Relaxed structures from a DFT study of Co3B (Pnma)

They can include metastable forms and reference structures, such as a clean host or a free molecule. Learned potentials proposed many of the starting structures, and made any amorphous part.

A crystal (Co3B, net moment 13.8 μB), relaxed in rev-vdW-DF2:
{"group": "Pnma", "cell": {"a": 5.115, "b": 6.585, "c": 4.385}, "sites": [["B", "4c", 0.1199, 0.75, 0.4383], ["Co", "4c", 0.024, 0.25, 0.1337], ["Co", "8d", 0.1849, 0.0592, 0.6504]]}
